Relaxed point defects in SiC (P63mc)

Each is one defect in a periodic cell, named by the atoms that it adds and removes. Nearby atoms may have rearranged, and its site needn't be the most stable one. Unless it was free, the lattice is the bulk crystal's, which may come from another functional.

Co in place of one Si atom (C72CoSi71, atomic moments summing to 0.8 μB), loosely relaxed in r2SCAN:
144
Lattice="9.237 0 0 4.6185 7.9994 0 0 0 20.1366" pbc="T T T"
Si 3.071 0.004 0.005
Si 6.156 0.006 0.004
Si 9.231 0.02 0.011
Si 6.151 5.339 0.005
Si 9.23 5.342 -0.001
Si 12.309 5.339 0.002
C 6.16 0.003 1.893
C 4.615 2.671 1.886
C 7.678 2.725 1.855
C 10.782 2.695 1.876
C 6.154 5.338 1.89
C 9.233 5.349 1.887
C 12.315 5.334 1.89
C 4.635 7.961 1.918
C 7.694 7.997 1.894
Si 3.07 1.763 2.53
Si 6.175 1.776 2.52
Co 9.219 1.784 2.506
Si 4.623 4.451 2.518
Si 7.699 4.461 2.508
Si 10.76 4.464 2.521
Si 6.165 7.105 2.532
Si 9.24 7.12 2.517
Si 12.314 7.117 2.535
C 9.262 1.738 4.427
C 3.087 1.771 4.41
C 6.17 1.773 4.404
C 4.625 4.439 4.405
C 7.707 4.441 4.398
C 10.781 4.442 4.404
C 6.173 7.094 4.415
C 9.246 7.109 4.406
C 12.319 7.097 4.414
Si 1.56 0.868 5.04
Si 4.633 0.889 5.038
Si 7.708 0.875 5.03
Si 9.247 3.549 5.016
Si 3.087 3.553 5.034
Si 6.172 3.555 5.032
Si 4.631 6.217 5.039
Si 7.713 6.215 5.041
Si 10.783 6.219 5.042
C 1.56 0.886 6.938
C 4.635 0.892 6.931
C 7.713 0.89 6.93
C 3.093 3.558 6.928
C 6.172 3.559 6.926
C 9.251 3.551 6.924
C 4.633 6.224 6.931
C 7.715 6.222 6.932
C 10.789 6.223 6.933
Si 3.093 1.778 7.557
Si 6.171 1.779 7.554
Si 9.252 1.774 7.553
Si 4.63 4.444 7.555
Si 7.709 4.442 7.553
Si 10.788 4.443 7.552
Si 6.172 7.107 7.558
Si 9.248 7.111 7.559
Si 12.327 7.109 7.555
C 3.088 1.779 9.444
C 6.167 1.779 9.442
C 9.246 1.778 9.442
C 4.627 4.444 9.442
C 7.707 4.443 9.441
C 10.784 4.444 9.441
C 6.167 7.11 9.445
C 9.245 7.113 9.445
C 12.324 7.112 9.443
Si 3.084 -0.001 10.071
Si 6.164 0 10.07
Si 1.545 2.665 10.07
Si 4.625 2.665 10.07
Si 7.704 2.664 10.069
Si 3.084 5.332 10.068
Si 6.164 5.331 10.069
Si 9.242 5.332 10.069
Si 4.624 7.998 10.07
C 0.001 -0.001 11.958
C 3.08 -0.001 11.959
C 6.159 0 11.958
C 1.54 2.665 11.958
C 4.62 2.665 11.958
C 7.699 2.665 11.958
C 3.08 5.332 11.957
C 6.159 5.331 11.958
C 9.238 5.332 11.958
Si 1.537 0.886 12.584
Si 4.616 0.886 12.583
Si 7.696 0.886 12.584
Si 3.077 3.552 12.583
Si 6.156 3.552 12.583
Si 9.235 3.552 12.583
Si 4.616 6.219 12.582
Si 7.695 6.219 12.583
Si 10.774 6.219 12.582
C 1.534 0.886 14.472
C 4.613 0.886 14.471
C 7.692 0.887 14.471
C 3.073 3.552 14.47
C 6.152 3.552 14.471
C 9.231 3.553 14.471
C 4.613 6.22 14.47
C 7.692 6.22 14.47
C 10.771 6.22 14.47
Si 3.071 1.773 15.103
Si 6.149 1.773 15.102
Si 9.229 1.773 15.102
Si 4.609 4.441 15.1
Si 7.688 4.44 15.1
Si 10.768 4.44 15.1
Si 6.149 7.106 15.102
Si 9.228 7.106 15.103
Si 12.308 7.107 15.102
C 3.066 1.773 16.997
C 6.144 1.773 16.996
C 9.224 1.774 16.996
C 4.602 4.443 16.994
C 7.682 4.441 16.992
C 10.763 4.441 16.993
C 6.145 7.107 16.996
C 9.224 7.105 16.997
C 12.303 7.108 16.996
Si 1.529 0.887 17.621
Si 4.609 0.886 17.623
Si 7.687 0.888 17.622
Si 3.067 3.554 17.618
Si 6.144 3.556 17.614
Si 9.225 3.557 17.614
Si 4.608 6.224 17.623
Si 7.686 6.22 17.621
Si 10.767 6.221 17.621
C 1.53 0.894 19.511
C 4.61 0.888 19.513
C 7.689 0.897 19.511
C 3.069 3.559 19.508
C 6.138 3.564 19.498
C 9.224 3.566 19.497
C 4.609 6.227 19.516
C 7.687 6.225 19.51
C 10.769 6.226 19.51
Si 4.611 2.67 20.133
Si 7.69 2.683 20.123
Si 10.756 2.675 20.124

Zn in place of one Si atom (C72Si71Zn, atomic moments summing to 1.2 μB), relaxed in r2SCAN:
144
Lattice="9.237 0 0 4.6185 7.9994 0 0 0 20.1366" pbc="T T T"
Si 1.537 2.664 0.01
Si 4.617 2.664 0.004
Si 7.696 2.664 0.009
Si 3.077 5.331 0.005
Si 6.157 5.331 0.005
Si 9.235 5.335 0.013
Si 4.617 7.996 0.009
Si 7.7 7.994 0.012
Si 10.771 7.994 0.011
C 0.001 0 1.896
C 6.158 0 1.898
C 1.541 2.667 1.898
C 4.62 2.667 1.893
C 7.698 2.667 1.897
C 3.08 5.334 1.893
C 6.16 5.334 1.893
C 9.238 5.336 1.899
C 7.701 7.999 1.899
Si 3.084 1.78 2.52
Si 6.162 1.781 2.519
Si 9.241 1.78 2.519
Si 4.622 4.447 2.517
Si 7.702 4.448 2.52
Si 10.781 4.448 2.52
Si 6.162 7.114 2.52
Si 9.241 7.114 2.524
Si 12.32 7.114 2.519
C 3.086 1.784 4.406
C 6.165 1.784 4.405
C 9.244 1.784 4.406
C 4.625 4.45 4.404
C 7.705 4.45 4.406
C 10.784 4.45 4.406
C 6.165 7.116 4.405
C 9.244 7.117 4.409
C 12.323 7.116 4.405
Si 1.549 0.897 5.036
Si 4.628 0.899 5.036
Si 7.707 0.897 5.035
Si 3.089 3.564 5.036
Si 6.167 3.564 5.035
Si 9.247 3.563 5.036
Si 4.628 6.23 5.035
Si 7.706 6.229 5.036
Si 10.787 6.229 5.036
C 1.552 0.9 6.929
C 4.631 0.902 6.926
C 7.71 0.9 6.928
C 3.092 3.567 6.928
C 6.17 3.567 6.927
C 9.249 3.567 6.929
C 4.631 6.233 6.927
C 7.709 6.232 6.926
C 10.79 6.233 6.926
Si 9.246 7.119 7.543
Si 3.089 1.787 7.552
Si 6.168 1.788 7.55
Si 9.246 1.786 7.553
Si 4.628 4.453 7.553
Si 7.706 4.453 7.551
Si 10.787 4.453 7.552
Si 6.167 7.118 7.551
Si 12.327 7.119 7.55
C 3.086 1.785 9.438
C 6.163 1.785 9.437
C 9.243 1.783 9.441
C 4.625 4.45 9.441
C 10.784 4.45 9.439
C 7.703 4.45 9.438
C 6.164 7.116 9.438
C 9.244 7.117 9.421
C 12.323 7.115 9.436
Si 0.003 0.002 10.064
Si 3.086 0.001 10.054
Si 6.159 0.001 10.051
Si 1.543 2.67 10.068
Si 4.622 2.671 10.068
Si 7.7 2.67 10.064
Si 3.083 5.336 10.068
Si 6.162 5.337 10.067
Si 9.241 5.341 10.054
C 9.235 5.345 11.934
C 7.707 7.992 11.934
C 10.765 7.992 11.932
C 4.616 2.667 11.958
C 7.695 2.668 11.952
C 10.774 2.665 11.957
C 3.078 5.33 11.958
C 6.157 5.332 11.957
C 4.619 7.995 11.951
Si 1.542 0.88 12.571
Si 4.614 0.884 12.571
Si 7.688 0.882 12.556
Si 3.073 3.55 12.587
Si 6.154 3.552 12.585
Si 9.231 3.561 12.574
Si 4.615 6.218 12.584
Si 7.695 6.219 12.58
Si 10.771 6.219 12.573
C 1.652 0.794 14.42
C 7.56 0.803 14.405
C 9.217 3.696 14.422
C 4.613 0.876 14.463
C 3.071 3.549 14.477
C 6.15 3.553 14.474
C 4.614 6.212 14.473
C 7.692 6.217 14.468
C 10.766 6.219 14.464
Si 3.068 1.775 15.114
Si 6.145 1.786 15.115
Zn 9.245 1.783 15.118
Si 4.609 4.436 15.108
Si 7.689 4.446 15.107
Si 10.767 4.435 15.112
Si 6.157 7.094 15.107
Si 9.224 7.098 15.106
Si 12.316 7.089 15.113
C 3.07 1.768 17.003
C 6.149 1.769 17.002
C 4.608 4.434 17.002
C 7.688 4.437 17.003
C 10.767 4.436 17.003
C 6.15 7.1 17.002
C 9.228 7.102 17
C 12.307 7.101 17.002
C 9.232 1.772 17.144
Si 1.535 0.879 17.64
Si 4.611 0.881 17.627
Si 7.69 0.882 17.636
Si 3.071 3.549 17.629
Si 6.153 3.55 17.627
Si 9.229 3.552 17.64
Si 4.613 6.216 17.627
Si 7.692 6.215 17.628
Si 10.769 6.215 17.627
C 1.543 0.878 19.535
C 4.614 0.882 19.516
C 7.686 0.88 19.531
C 3.073 3.55 19.516
C 6.154 3.55 19.515
C 9.232 3.56 19.535
C 4.614 6.217 19.515
C 7.694 6.217 19.517
C 10.771 6.218 19.516

Zn in place of one Si atom (C72Si71Zn, charge -1, atomic moments summing to 0.6 μB), loosely relaxed in r2SCAN:
144
Lattice="9.237 0 0 4.6185 7.9994 0 0 0 20.1366" pbc="T T T"
Si 7.695 2.661 0.006
Si 10.769 2.661 0.004
Si 6.155 5.33 -0.001
Si 9.232 5.331 0.011
Si 7.695 7.994 0.01
Si 10.768 7.993 0.012
Si 13.851 7.997 0.006
C 1.54 2.667 1.899
C 4.618 2.665 1.892
C 7.696 2.667 1.9
C 3.078 5.333 1.893
C 6.159 5.333 1.893
C 9.237 5.338 1.903
C 4.618 7.998 1.9
C 7.702 7.997 1.903
C 10.771 7.996 1.904
Si 3.082 1.779 2.518
Si 6.16 1.779 2.519
Si 9.24 1.78 2.519
Si 4.621 4.446 2.514
Si 7.701 4.447 2.519
Si 10.779 4.447 2.519
Si 6.161 7.113 2.519
Si 9.239 7.113 2.529
Si 12.318 7.113 2.519
C 3.085 1.784 4.407
C 6.164 1.784 4.407
C 9.243 1.783 4.409
C 4.625 4.45 4.404
C 7.704 4.45 4.408
C 10.783 4.45 4.407
C 6.164 7.116 4.407
C 9.243 7.116 4.414
C 12.322 7.116 4.407
Si 1.549 0.897 5.038
Si 4.627 0.899 5.038
Si 7.706 0.897 5.038
Si 3.089 3.564 5.037
Si 6.167 3.564 5.037
Si 9.246 3.564 5.038
Si 4.628 6.229 5.037
Si 7.706 6.229 5.038
Si 10.787 6.229 5.038
C 1.553 0.901 6.93
C 4.632 0.903 6.926
C 7.711 0.901 6.93
C 3.093 3.568 6.929
C 6.171 3.568 6.929
C 9.25 3.568 6.931
C 4.632 6.233 6.928
C 7.71 6.233 6.927
C 10.792 6.233 6.926
Si 9.248 7.12 7.545
Si 3.09 1.788 7.556
Si 6.168 1.788 7.555
Si 9.248 1.787 7.558
Si 4.629 4.454 7.557
Si 7.707 4.454 7.556
Si 10.788 4.454 7.556
Si 6.169 7.119 7.555
Si 12.327 7.119 7.555
C 3.088 1.786 9.437
C 6.166 1.787 9.437
C 9.245 1.785 9.441
C 4.628 4.452 9.441
C 7.706 4.452 9.437
C 10.786 4.451 9.437
C 6.167 7.117 9.436
C 9.247 7.119 9.417
C 12.326 7.117 9.436
Si 0.007 0.004 10.071
Si 3.092 0.002 10.058
Si 6.161 0.003 10.057
Si 1.545 2.671 10.076
Si 4.624 2.671 10.072
Si 7.703 2.673 10.073
Si 3.084 5.337 10.072
Si 6.165 5.339 10.073
Si 9.244 5.345 10.06
C 9.24 5.346 11.927
C 4.624 7.997 11.95
C 7.71 7.995 11.927
C 10.771 7.996 11.932
C 1.54 2.667 11.954
C 4.62 2.669 11.956
C 7.7 2.671 11.951
C 3.082 5.332 11.956
C 6.161 5.334 11.957
Si 1.551 0.879 12.586
Si 4.616 0.884 12.574
Si 7.696 0.886 12.564
Si 3.072 3.55 12.59
Si 6.159 3.553 12.589
Si 9.236 3.57 12.592
Si 4.618 6.221 12.589
Si 7.703 6.223 12.585
Si 10.772 6.22 12.577
C 1.631 0.802 14.411
C 7.56 0.802 14.403
C 9.215 3.673 14.415
C 4.617 0.881 14.465
C 3.068 3.548 14.475
C 6.154 3.556 14.474
C 4.618 6.213 14.473
C 7.691 6.216 14.471
C 10.772 6.219 14.466
Si 3.053 1.761 15.099
Si 6.152 1.785 15.113
Zn 9.27 1.801 15.137
Si 4.608 4.435 15.102
Si 7.711 4.445 15.092
Si 10.746 4.431 15.096
Si 6.166 7.112 15.093
Si 9.225 7.098 15.098
Si 12.317 7.094 15.11
C 3.062 1.763 16.998
C 6.148 1.766 17.003
C 4.605 4.432 16.999
C 7.688 4.435 16.998
C 10.758 4.431 16.997
C 6.148 7.101 16.998
C 9.226 7.1 16.997
C 12.304 7.102 17.003
C 9.22 1.764 17.145
Si 1.51 0.885 17.636
Si 4.606 0.881 17.618
Si 7.703 0.888 17.643
Si 3.063 3.544 17.615
Si 6.155 3.549 17.617
Si 9.223 3.528 17.636
Si 4.613 6.218 17.617
Si 7.687 6.212 17.618
Si 10.767 6.21 17.618
C 1.544 0.874 19.537
C 4.611 0.88 19.515
C 7.676 0.874 19.541
C 3.07 3.548 19.512
C 6.152 3.549 19.514
C 9.229 3.563 19.538
C 4.612 6.216 19.513
C 7.693 6.216 19.516
C 10.767 6.216 19.516
Si 4.614 2.662 20.134
Si 12.311 5.329 20.134

Zn in place of one Si atom (C72Si71Zn, charge +1, atomic moments summing to 0.6 μB), loosely relaxed in r2SCAN:
144
Lattice="9.237 0 0 4.6185 7.9994 0 0 0 20.1366" pbc="T T T"
Si 4.609 2.666 0.014
Si 7.685 2.669 0.019
Si 10.769 2.667 0.019
Si 6.149 5.332 0.015
Si 9.228 5.34 0.019
Si 12.307 5.332 0.014
Si 7.693 7.995 0.017
Si 10.762 7.995 0.016
Si 13.847 7.993 0.018
C 3.075 0.002 1.9
C 6.155 0.003 1.899
C 9.233 0.002 1.901
C 4.614 2.669 1.896
C 7.693 2.669 1.902
C 10.772 2.669 1.903
C 6.153 5.335 1.897
C 9.233 5.337 1.901
C 12.312 5.335 1.897
Si 3.079 1.783 2.525
Si 6.155 1.783 2.525
Si 9.235 1.782 2.526
Si 4.617 4.449 2.524
Si 7.695 4.451 2.526
Si 10.776 4.45 2.526
Si 6.157 7.114 2.525
Si 9.235 7.116 2.525
Si 12.314 7.114 2.524
C 3.081 1.786 4.409
C 6.161 1.786 4.409
C 9.239 1.786 4.41
C 4.621 4.452 4.408
C 7.7 4.453 4.409
C 10.779 4.452 4.409
C 6.16 7.119 4.408
C 9.241 7.12 4.408
C 12.319 7.119 4.408
Si 1.544 0.9 5.038
Si 4.623 0.901 5.037
Si 7.702 0.899 5.037
Si 3.084 3.566 5.038
Si 6.162 3.566 5.037
Si 9.242 3.566 5.038
Si 4.623 6.232 5.036
Si 7.701 6.232 5.036
Si 10.783 6.232 5.037
C 1.548 0.903 6.931
C 4.627 0.905 6.928
C 7.706 0.903 6.93
C 3.089 3.57 6.93
C 6.167 3.57 6.93
C 9.246 3.569 6.931
C 4.628 6.236 6.929
C 7.706 6.236 6.927
C 10.787 6.235 6.927
Si 3.085 1.791 7.549
Si 6.164 1.791 7.548
Si 4.625 4.457 7.55
Si 7.704 4.457 7.548
Si 10.784 4.456 7.55
Si 6.164 7.122 7.547
Si 9.245 7.122 7.541
Si 12.323 7.122 7.547
Si 9.243 1.79 7.551
C 3.082 1.788 9.439
C 6.16 1.788 9.438
C 9.239 1.786 9.441
C 4.622 4.453 9.441
C 7.699 4.453 9.438
C 10.781 4.451 9.44
C 6.161 7.118 9.436
C 9.24 7.118 9.424
C 12.32 7.117 9.437
Si 3.082 0.005 10.048
Si 6.157 0.005 10.042
Si 9.238 0.005 10.055
Si 4.618 2.674 10.061
Si 7.697 2.674 10.058
Si 10.776 2.672 10.064
Si 6.159 5.34 10.062
Si 9.238 5.341 10.051
Si 12.317 5.338 10.061
C 9.23 5.343 11.937
C 4.614 7.994 11.949
C 7.704 7.992 11.933
C 10.756 7.991 11.933
C 4.612 2.671 11.956
C 7.688 2.67 11.952
C 10.77 2.666 11.958
C 6.154 5.334 11.957
C 12.312 5.332 11.957
Si 7.69 0.888 12.547
Si 1.538 0.883 12.568
Si 4.608 0.892 12.565
Si 3.068 3.552 12.582
Si 6.149 3.556 12.58
Si 9.229 3.558 12.576
Si 4.612 6.218 12.58
Si 7.693 6.222 12.58
Si 10.769 6.217 12.57
C 1.632 0.788 14.421
C 7.536 0.791 14.4
C 9.201 3.684 14.432
C 4.598 0.87 14.459
C 3.061 3.55 14.475
C 6.143 3.557 14.473
C 4.608 6.21 14.472
C 7.687 6.217 14.469
C 10.75 6.216 14.462
Si 3.055 1.787 15.126
Si 6.14 1.804 15.128
Zn 9.26 1.795 15.118
Si 4.602 4.436 15.113
Si 10.765 4.431 15.123
Si 7.686 4.455 15.113
Si 6.158 7.092 15.111
Si 9.217 7.099 15.118
Si 12.319 7.081 15.125
C 3.063 1.771 17.007
C 6.139 1.774 17.005
C 4.599 4.435 17.001
C 7.677 4.442 17.005
C 10.761 4.439 17.007
C 6.143 7.098 17.003
C 9.221 7.103 17.005
C 12.301 7.1 17.004
C 9.226 1.78 17.152
Si 1.534 0.871 17.645
Si 4.602 0.879 17.638
Si 7.672 0.876 17.643
Si 3.064 3.551 17.641
Si 6.142 3.556 17.638
Si 9.217 3.567 17.649
Si 4.608 6.212 17.636
Si 7.683 6.217 17.639
Si 10.759 6.217 17.638
C 1.532 0.883 19.536
C 4.608 0.886 19.519
C 7.685 0.885 19.532
C 3.067 3.552 19.521
C 6.146 3.553 19.518
C 9.225 3.56 19.54
C 4.607 6.218 19.517
C 7.686 6.219 19.521
C 10.766 6.22 19.519

Zn in place of one Si atom (C72Si71Zn, charge -2), relaxed in r2SCAN:
144
Lattice="9.237 0 0 4.6185 7.9994 0 0 0 20.1366" pbc="T T T"
Si 1.545 2.668 0.03
Si 4.614 2.669 0.009
Si 7.682 2.669 0.029
Si 3.081 5.325 0.009
Si 6.148 5.325 0.011
Si 9.233 5.322 0.015
Si 4.615 7.981 0.029
Si 7.688 7.998 0.015
Si 10.778 7.998 0.014
C 1.642 2.726 1.84
C 7.59 2.732 1.841
C 4.622 7.872 1.841
C 3.078 0 1.893
C 6.159 0 1.894
C 4.618 2.66 1.892
C 6.163 5.335 1.893
C 9.237 5.33 1.893
C 12.31 5.336 1.893
Si 3.065 1.8 2.494
Si 6.175 1.802 2.496
Zn 9.235 1.776 2.522
Si 4.622 4.448 2.502
Si 7.69 4.421 2.495
Si 10.789 4.421 2.495
Si 6.134 7.116 2.496
Si 9.24 7.112 2.508
Si 12.345 7.115 2.496
C 3.082 1.781 4.404
C 6.166 1.781 4.405
C 4.625 4.45 4.406
C 7.706 4.447 4.406
C 10.779 4.448 4.405
C 6.164 7.119 4.406
C 9.242 7.116 4.405
C 12.321 7.118 4.405
C 9.243 1.782 4.569
Si 1.53 0.906 5.036
Si 4.627 0.902 5.018
Si 7.724 0.907 5.036
Si 9.246 3.542 5.037
Si 3.083 3.56 5.021
Si 6.173 3.559 5.021
Si 4.627 6.236 5.021
Si 7.701 6.226 5.019
Si 10.79 6.227 5.018
C 4.631 0.9 6.931
C 3.091 3.566 6.933
C 6.171 3.566 6.934
C 4.631 6.234 6.933
C 7.709 6.233 6.931
C 10.789 6.233 6.93
C 1.568 0.891 6.955
C 7.695 0.891 6.954
C 9.25 3.586 6.955
Si 6.166 1.783 7.549
Si 9.247 1.787 7.53
Si 4.628 4.453 7.544
Si 7.71 4.456 7.55
Si 6.171 7.121 7.55
Si 9.247 7.119 7.54
Si 12.322 7.12 7.55
Si 3.09 1.783 7.55
Si 10.784 4.456 7.55
C 3.089 1.786 9.45
C 6.162 1.786 9.449
C 9.244 1.784 9.442
C 4.626 4.451 9.446
C 7.702 4.452 9.449
C 10.787 4.452 9.45
C 6.165 7.114 9.449
C 9.245 7.117 9.442
C 12.324 7.114 9.45
Si 0.005 0.006 10.064
Si 3.083 0.004 10.065
Si 6.163 0.004 10.065
Si 1.543 2.67 10.064
Si 4.623 2.671 10.069
Si 7.703 2.67 10.064
Si 3.085 5.337 10.069
Si 6.162 5.337 10.069
Si 9.242 5.337 10.065
C 0.001 0.001 11.958
C 3.08 0 11.958
C 6.159 0.001 11.958
C 1.54 2.667 11.957
C 4.619 2.668 11.961
C 7.699 2.667 11.957
C 3.081 5.333 11.961
C 6.158 5.333 11.96
C 9.238 5.333 11.958
Si 1.537 0.887 12.585
Si 4.616 0.887 12.585
Si 7.696 0.887 12.585
Si 3.076 3.552 12.585
Si 6.157 3.552 12.585
Si 9.235 3.552 12.585
Si 4.617 6.221 12.585
Si 7.695 6.219 12.585
Si 10.774 6.219 12.584
C 1.534 0.884 14.469
C 4.613 0.882 14.469
C 7.692 0.883 14.469
C 3.072 3.549 14.467
C 6.154 3.549 14.467
C 9.232 3.549 14.469
C 4.613 6.218 14.467
C 7.692 6.216 14.469
C 10.771 6.216 14.469
Si 3.071 1.769 15.109
Si 6.15 1.769 15.109
Si 9.229 1.769 15.112
Si 4.61 4.436 15.1
Si 7.69 4.436 15.109
Si 10.768 4.436 15.109
Si 6.15 7.103 15.109
Si 9.229 7.102 15.11
Si 12.307 7.103 15.109
C 3.067 1.765 16.992
C 6.146 1.765 16.992
C 9.225 1.766 16.996
C 4.606 4.432 16.972
C 7.686 4.433 16.992
C 10.763 4.433 16.992
C 6.147 7.1 16.992
C 9.225 7.099 16.996
C 12.303 7.1 16.992
Si 1.53 0.88 17.642
Si 4.609 0.881 17.635
Si 7.689 0.88 17.641
Si 3.075 3.549 17.625
Si 6.143 3.549 17.624
Si 9.227 3.546 17.641
Si 4.609 6.206 17.624
Si 7.687 6.212 17.635
Si 10.768 6.212 17.635
C 1.532 0.882 19.51
C 4.612 0.882 19.51
C 7.691 0.882 19.51
C 9.23 3.548 19.51
C 3.08 3.553 19.484
C 6.142 3.553 19.483
C 4.611 6.205 19.483
C 7.69 6.215 19.511
C 10.769 6.214 19.51

Zn in place of one Si atom (C72Si71Zn, charge +2), relaxed in r2SCAN:
144
Lattice="9.237 0 0 4.6185 7.9994 0 0 0 20.1366" pbc="T T T"
Si 3.076 0 0
Si 6.157 0.004 0.002
Si 6.151 5.333 0
Si 9.232 5.338 0
C 1.693 2.764 1.812
C 7.591 2.772 1.835
C 4.648 7.865 1.843
C 3.087 0.001 1.891
C 6.168 0.008 1.894
C 4.63 2.688 1.878
C 3.096 5.34 1.882
C 6.161 5.34 1.888
C 9.24 5.35 1.89
Si 3.091 1.751 2.545
Si 6.174 1.768 2.546
Zn 9.212 1.765 2.538
Si 4.633 4.46 2.533
Si 7.698 4.469 2.529
Si 10.761 4.477 2.541
Si 6.169 7.106 2.53
Si 9.247 7.123 2.529
Si 12.318 7.13 2.542
C 3.09 1.787 4.415
C 6.171 1.79 4.42
C 4.629 4.454 4.411
C 7.706 4.46 4.412
C 10.787 4.457 4.413
C 6.17 7.116 4.413
C 9.25 7.122 4.412
C 12.329 7.121 4.419
C 9.246 1.785 4.556
Si 3.093 3.57 5.046
Si 6.173 3.572 5.05
Si 1.558 0.89 5.054
Si 4.634 0.899 5.054
Si 7.707 0.897 5.071
Si 9.245 3.577 5.05
Si 4.635 6.233 5.052
Si 7.713 6.236 5.052
Si 10.79 6.238 5.054
C 4.634 0.905 6.939
C 3.095 3.571 6.935
C 6.174 3.571 6.939
C 4.635 6.237 6.94
C 7.715 6.238 6.938
C 10.793 6.237 6.94
C 1.559 0.899 6.954
C 7.706 0.9 6.966
C 9.251 3.576 6.952
Si 3.1 1.795 7.564
Si 6.169 1.794 7.572
Si 9.253 1.793 7.564
Si 4.634 4.459 7.564
Si 7.709 4.463 7.567
Si 10.797 4.462 7.563
Si 6.175 7.12 7.569
Si 9.253 7.126 7.568
Si 12.331 7.12 7.572
C 3.084 1.787 9.448
C 4.624 4.454 9.448
C 10.782 4.453 9.447
C 9.245 7.121 9.449
C 6.163 1.789 9.455
C 9.243 1.787 9.452
C 7.703 4.455 9.452
C 6.165 7.119 9.453
C 12.323 7.119 9.455
Si 0.008 0.009 10.076
Si 3.087 0.009 10.076
Si 6.165 0.009 10.079
Si 1.546 2.677 10.074
Si 4.626 2.678 10.076
Si 7.704 2.677 10.076
Si 3.086 5.342 10.076
Si 6.164 5.341 10.078
Si 9.244 5.343 10.075
C 3.075 0.003 11.961
C 6.154 0.003 11.962
C 9.233 0.002 11.961
C 4.612 2.669 11.961
C 7.693 2.669 11.961
C 10.771 2.669 11.959
C 6.152 5.336 11.963
C 9.233 5.336 11.96
C 12.31 5.335 11.961
Si 1.535 0.892 12.584
Si 4.615 0.891 12.585
Si 7.694 0.892 12.586
Si 3.072 3.557 12.583
Si 6.155 3.557 12.583
Si 9.232 3.558 12.584
Si 4.614 6.225 12.585
Si 7.694 6.225 12.584
Si 10.771 6.225 12.586
C 1.526 0.886 14.47
C 4.605 0.884 14.471
C 7.685 0.886 14.471
C 3.063 3.551 14.469
C 6.145 3.55 14.468
C 9.224 3.552 14.47
C 4.604 6.22 14.47
C 7.684 6.219 14.47
C 10.763 6.22 14.472
Si 3.067 1.773 15.097
Si 6.146 1.772 15.099
Si 9.224 1.774 15.1
Si 4.605 4.44 15.089
Si 7.686 4.442 15.097
Si 10.762 4.442 15.097
Si 6.147 7.108 15.099
Si 9.224 7.107 15.102
Si 12.302 7.109 15.101
C 3.062 1.768 16.991
C 6.139 1.768 16.993
C 9.219 1.77 16.994
C 4.6 4.437 16.976
C 7.679 4.438 16.99
C 10.757 4.439 16.991
C 6.14 7.102 16.992
C 9.218 7.102 16.997
C 12.297 7.104 16.994
Si 1.523 0.882 17.611
Si 4.602 0.882 17.617
Si 7.681 0.883 17.618
Si 3.063 3.55 17.596
Si 9.219 3.55 17.608
Si 6.137 3.551 17.601
Si 4.601 6.211 17.604
Si 7.679 6.215 17.618
Si 10.76 6.216 17.618
C 1.538 0.884 19.503
C 4.613 0.886 19.51
C 7.693 0.889 19.51
C 3.089 3.566 19.484
C 6.138 3.565 19.485
C 9.229 3.564 19.501
C 4.613 6.207 19.487
C 7.689 6.221 19.51
C 10.77 6.224 19.511
Si 4.615 2.665 20.122
Si 7.688 2.672 20.118
Si 10.77 2.667 20.098
Si 12.31 5.337 20.127
Si 4.615 7.995 20.125
